Relaxed structures from a DFT study of CoSi2 (Fm-3m); fluorite-type structure, in shear on (001) along [100]

They can include metastable forms, forms that only their symmetry keeps from distorting, and reference structures, such as a clean host or a free molecule. Many lattices were held, and may come from another functional.

The crystal (CoSi2), relaxed in r2SCAN with its shear strain held at 1.4% and its other strains free:
{"group": "C2/m", "cell": {"a": 5.311, "b": 5.315, "c": 3.73, "beta": 134.59}, "sites": [["Co", "2a", 0, 0, 0], ["Si", "4h", 0, 0.2522, 0.5]]}

The crystal (CoSi2), relaxed in r2SCAN with its shear strain held at 3.5% and its other strains free:
{"group": "C2/m", "cell": {"a": 5.3, "b": 5.332, "c": 3.685, "beta": 133.94}, "sites": [["Co", "2a", 0, 0, 0], ["Si", "4h", 0, 0.2554, 0.5]]}

The crystal (CoSi2), relaxed in r2SCAN with its shear strain held at 7% and its other strains free:
{"group": "C2/m", "cell": {"a": 5.261, "b": 5.398, "c": 3.599, "beta": 132.78}, "sites": [["Co", "2a", 0, 0, 0], ["Si", "4h", 0, 0.2613, 0.5]]}

The crystal (CoSi2), relaxed in r2SCAN with its shear strain held at 10.5% and its other strains free:
{"group": "C2/m", "cell": {"a": 5.215, "b": 5.48, "c": 3.509, "beta": 131.58}, "sites": [["Co", "2a", 0, 0, 0], ["Si", "4h", 0, 0.2674, 0.5]]}

The crystal (CoSi2), relaxed in r2SCAN with its shear strain held at 14% and its other strains free:
{"group": "C2/m", "cell": {"a": 5.169, "b": 5.569, "c": 3.416, "beta": 130.37}, "sites": [["Co", "2a", 0, 0, 0], ["Si", "4h", 0, 0.2732, 0.5]]}

The crystal (CoSi2), relaxed in r2SCAN with its shear strain held at 17.5% and its other strains free:
{"group": "C2/m", "cell": {"a": 5.133, "b": 5.648, "c": 3.329, "beta": 129.14}, "sites": [["Co", "2a", 0, 0, 0], ["Si", "4h", 0, 0.2778, 0.5]]}

The crystal (CoSi2), relaxed in r2SCAN with its shear strain held at 21% and its other strains free:
{"group": "C2/m", "cell": {"a": 5.104, "b": 5.688, "c": 3.256, "beta": 127.77}, "sites": [["Co", "2a", 0, 0, 0], ["Si", "4h", 0, 0.2815, 0.5]]}

The crystal (CoSi2), relaxed in r2SCAN with its shear strain held at 15.75% and its other strains free:
{"group": "C2/m", "cell": {"a": 5.148, "b": 5.612, "c": 3.371, "beta": 129.75}, "sites": [["Co", "2a", 0, 0, 0], ["Si", "4h", 0, 0.2757, 0.5]]}

The crystal (CoSi2), relaxed in r2SCAN with its shear strain held at 24.5% and its other strains free:
{"group": "C2/m", "cell": {"a": 5.082, "b": 5.712, "c": 3.189, "beta": 126.35}, "sites": [["Co", "2a", 0, 0, 0], ["Si", "4h", 0, 0.285, 0.5]]}

The crystal (CoSi2), relaxed in r2SCAN with its shear strain held at 28% and its other strains free:
{"group": "C2/m", "cell": {"a": 5.061, "b": 5.726, "c": 3.131, "beta": 124.8}, "sites": [["Co", "2a", 0, 0, 0], ["Si", "4h", 0, 0.2876, 0.5]]}

The crystal (CoSi2), relaxed in r2SCAN with its shear strain held at 31.5% and its other strains free:
{"group": "C2/m", "cell": {"a": 5.058, "b": 5.752, "c": 3.069, "beta": 123.47}, "sites": [["Co", "2a", 0, 0, 0], ["Si", "4h", 0, 0.2907, 0.5]]}

The crystal (CoSi2), relaxed in r2SCAN with its shear strain held at 30.31% and its other strains free:
{"group": "C2/m", "cell": {"a": 5.054, "b": 5.741, "c": 3.091, "beta": 123.85}, "sites": [["Co", "2a", 0, 0, 0], ["Si", "4h", 0, 0.2896, 0.5]]}

The crystal (CoSi2), relaxed in r2SCAN with its shear strain held at 29.12% and its other strains free:
{"group": "C2/m", "cell": {"a": 5.056, "b": 5.733, "c": 3.112, "beta": 124.31}, "sites": [["Co", "2a", 0, 0, 0], ["Si", "4h", 0, 0.2885, 0.5]]}

The crystal (CoSi2), relaxed in PBEsol with its shear strain held at 1.4% and its other strains free:
{"group": "C2/m", "cell": {"a": 5.313, "b": 5.317, "c": 3.731, "beta": 134.59}, "sites": [["Co", "2a", 0, 0, 0], ["Si", "4h", 0, 0.2521, 0.5]]}

The crystal (CoSi2), relaxed in PBEsol with its shear strain held at 3.5% and its other strains free:
{"group": "C2/m", "cell": {"a": 5.302, "b": 5.336, "c": 3.686, "beta": 133.94}, "sites": [["Co", "2a", 0, 0, 0], ["Si", "4h", 0, 0.2553, 0.5]]}

The crystal (CoSi2), relaxed in PBEsol with its shear strain held at 7% and its other strains free:
{"group": "C2/m", "cell": {"a": 5.264, "b": 5.398, "c": 3.601, "beta": 132.78}, "sites": [["Co", "2a", 0, 0, 0], ["Si", "4h", 0, 0.2611, 0.5]]}

The crystal (CoSi2), relaxed in PBEsol with its shear strain held at 10.5% and its other strains free:
{"group": "C2/m", "cell": {"a": 5.218, "b": 5.482, "c": 3.51, "beta": 131.6}, "sites": [["Co", "2a", 0, 0, 0], ["Si", "4h", 0, 0.267, 0.5]]}

The crystal (CoSi2), relaxed in PBEsol with its shear strain held at 14% and its other strains free:
{"group": "C2/m", "cell": {"a": 5.173, "b": 5.578, "c": 3.415, "beta": 130.43}, "sites": [["Co", "2a", 0, 0, 0], ["Si", "4h", 0, 0.2728, 0.5]]}

The crystal (CoSi2), relaxed in PBEsol with its shear strain held at 17.5% and its other strains free:
{"group": "C2/m", "cell": {"a": 5.138, "b": 5.653, "c": 3.329, "beta": 129.2}, "sites": [["Co", "2a", 0, 0, 0], ["Si", "4h", 0, 0.2774, 0.5]]}

The crystal (CoSi2), relaxed in PBEsol with its shear strain held at 21% and its other strains free:
{"group": "C2/m", "cell": {"a": 5.107, "b": 5.694, "c": 3.254, "beta": 127.82}, "sites": [["Co", "2a", 0, 0, 0], ["Si", "4h", 0, 0.2812, 0.5]]}

The crystal (CoSi2), relaxed in PBEsol with its shear strain held at 24.5% and its other strains free:
{"group": "C2/m", "cell": {"a": 5.082, "b": 5.721, "c": 3.184, "beta": 126.41}, "sites": [["Co", "2a", 0, 0, 0], ["Si", "4h", 0, 0.2849, 0.5]]}

The crystal (CoSi2), relaxed in PBEsol with its shear strain held at 28% and its other strains free:
{"group": "C2/m", "cell": {"a": 5.064, "b": 5.744, "c": 3.122, "beta": 124.94}, "sites": [["Co", "2a", 0, 0, 0], ["Si", "4h", 0, 0.2878, 0.5]]}

The crystal (CoSi2), relaxed in PBEsol with its shear strain held at 31.5% and its other strains free:
{"group": "C2/m", "cell": {"a": 5.079, "b": 5.783, "c": 3.048, "beta": 123.95}, "sites": [["Co", "2a", 0, 0, 0], ["Si", "4h", 0, 0.2918, 0.5]]}

The crystal (CoSi2), relaxed in PBEsol with its shear strain held at 29.75% and its other strains free:
{"group": "C2/m", "cell": {"a": 5.068, "b": 5.762, "c": 3.086, "beta": 124.4}, "sites": [["Co", "2a", 0, 0, 0], ["Si", "4h", 0, 0.2898, 0.5]]}

The crystal (CoSi2), relaxed in PBEsol with its shear strain held at 28.88% and its other strains free:
{"group": "C2/m", "cell": {"a": 5.064, "b": 5.752, "c": 3.105, "beta": 124.64}, "sites": [["Co", "2a", 0, 0, 0], ["Si", "4h", 0, 0.2888, 0.5]]}

The crystal (CoSi2), relaxed in PBEsol with its shear strain held at 27.13% and its other strains free:
{"group": "C2/m", "cell": {"a": 5.066, "b": 5.737, "c": 3.138, "beta": 125.27}, "sites": [["Co", "2a", 0, 0, 0], ["Si", "4h", 0, 0.287, 0.5]]}

The crystal (CoSi2), relaxed in PBEsol with its shear strain held at 15.75% and its other strains free:
{"group": "C2/m", "cell": {"a": 5.155, "b": 5.619, "c": 3.371, "beta": 129.82}, "sites": [["Co", "2a", 0, 0, 0], ["Si", "4h", 0, 0.2753, 0.5]]}

The crystal (CoSi2), relaxed in PBEsol with its shear strain held at 14.87% and its other strains free:
{"group": "C2/m", "cell": {"a": 5.163, "b": 5.6, "c": 3.393, "beta": 130.12}, "sites": [["Co", "2a", 0, 0, 0], ["Si", "4h", 0, 0.2741, 0.5]]}

The crystal (CoSi2), relaxed in PBEsol with its shear strain held at 12.25% and its other strains free:
{"group": "C2/m", "cell": {"a": 5.194, "b": 5.531, "c": 3.462, "beta": 131.0}, "sites": [["Co", "2a", 0, 0, 0], ["Si", "4h", 0, 0.2701, 0.5]]}

The crystal (CoSi2), relaxed in RPBE with its shear strain held at 1.4% and its other strains free:
{"group": "C2/m", "cell": {"a": 5.384, "b": 5.388, "c": 3.781, "beta": 134.59}, "sites": [["Co", "2a", 0, 0, 0], ["Si", "4h", 0, 0.2522, 0.5]]}

The crystal (CoSi2), relaxed in RPBE with its shear strain held at 3.5% and its other strains free:
{"group": "C2/m", "cell": {"a": 5.371, "b": 5.408, "c": 3.735, "beta": 133.93}, "sites": [["Co", "2a", 0, 0, 0], ["Si", "4h", 0, 0.2556, 0.5]]}

The crystal (CoSi2), relaxed in RPBE with its shear strain held at 7% and its other strains free:
{"group": "C2/m", "cell": {"a": 5.331, "b": 5.477, "c": 3.647, "beta": 132.78}, "sites": [["Co", "2a", 0, 0, 0], ["Si", "4h", 0, 0.2616, 0.5]]}

The crystal (CoSi2), relaxed in RPBE with its shear strain held at 10.5% and its other strains free:
{"group": "C2/m", "cell": {"a": 5.284, "b": 5.565, "c": 3.555, "beta": 131.58}, "sites": [["Co", "2a", 0, 0, 0], ["Si", "4h", 0, 0.2677, 0.5]]}

The crystal (CoSi2), relaxed in RPBE with its shear strain held at 14% and its other strains free:
{"group": "C2/m", "cell": {"a": 5.242, "b": 5.659, "c": 3.462, "beta": 130.4}, "sites": [["Co", "2a", 0, 0, 0], ["Si", "4h", 0, 0.2735, 0.5]]}

The crystal (CoSi2), relaxed in RPBE with its shear strain held at 17.5% and its other strains free:
{"group": "C2/m", "cell": {"a": 5.209, "b": 5.722, "c": 3.38, "beta": 129.14}, "sites": [["Co", "2a", 0, 0, 0], ["Si", "4h", 0, 0.2778, 0.5]]}

The crystal (CoSi2), relaxed in RPBE with its shear strain held at 12.25% and its other strains free:
{"group": "C2/m", "cell": {"a": 5.262, "b": 5.611, "c": 3.508, "beta": 130.99}, "sites": [["Co", "2a", 0, 0, 0], ["Si", "4h", 0, 0.2706, 0.5]]}

The crystal (CoSi2), relaxed in RPBE with its shear strain held at 13.13% and its other strains free:
{"group": "C2/m", "cell": {"a": 5.252, "b": 5.636, "c": 3.485, "beta": 130.69}, "sites": [["Co", "2a", 0, 0, 0], ["Si", "4h", 0, 0.2721, 0.5]]}

The crystal (CoSi2), relaxed in RPBE with its shear strain held at 21% and its other strains free:
{"group": "C2/m", "cell": {"a": 5.179, "b": 5.756, "c": 3.306, "beta": 127.75}, "sites": [["Co", "2a", 0, 0, 0], ["Si", "4h", 0, 0.2815, 0.5]]}

The crystal (CoSi2), relaxed in RPBE with its shear strain held at 24.5% and its other strains free:
{"group": "C2/m", "cell": {"a": 5.157, "b": 5.777, "c": 3.24, "beta": 126.32}, "sites": [["Co", "2a", 0, 0, 0], ["Si", "4h", 0, 0.2851, 0.5]]}

The crystal (CoSi2), relaxed in RPBE with its shear strain held at 28% and its other strains free:
{"group": "C2/m", "cell": {"a": 5.144, "b": 5.796, "c": 3.18, "beta": 124.87}, "sites": [["Co", "2a", 0, 0, 0], ["Si", "4h", 0, 0.2879, 0.5]]}

The crystal (CoSi2), relaxed in RPBE with its shear strain held at 31.5% and its other strains free:
{"group": "C2/m", "cell": {"a": 5.161, "b": 5.83, "c": 3.109, "beta": 123.86}, "sites": [["Co", "2a", 0, 0, 0], ["Si", "4h", 0, 0.2917, 0.5]]}

The crystal (CoSi2), relaxed in RPBE with its shear strain held at 29.75% and its other strains free:
{"group": "C2/m", "cell": {"a": 5.147, "b": 5.811, "c": 3.147, "beta": 124.28}, "sites": [["Co", "2a", 0, 0, 0], ["Si", "4h", 0, 0.2897, 0.5]]}

The crystal (CoSi2), relaxed in RPBE with its shear strain held at 28.88% and its other strains free:
{"group": "C2/m", "cell": {"a": 5.145, "b": 5.803, "c": 3.164, "beta": 124.56}, "sites": [["Co", "2a", 0, 0, 0], ["Si", "4h", 0, 0.2888, 0.5]]}

The crystal (CoSi2), relaxed in RPBE with its shear strain held at 27.26% and its other strains free:
{"group": "C2/m", "cell": {"a": 5.146, "b": 5.79, "c": 3.193, "beta": 125.16}, "sites": [["Co", "2a", 0, 0, 0], ["Si", "4h", 0, 0.2872, 0.5]]}
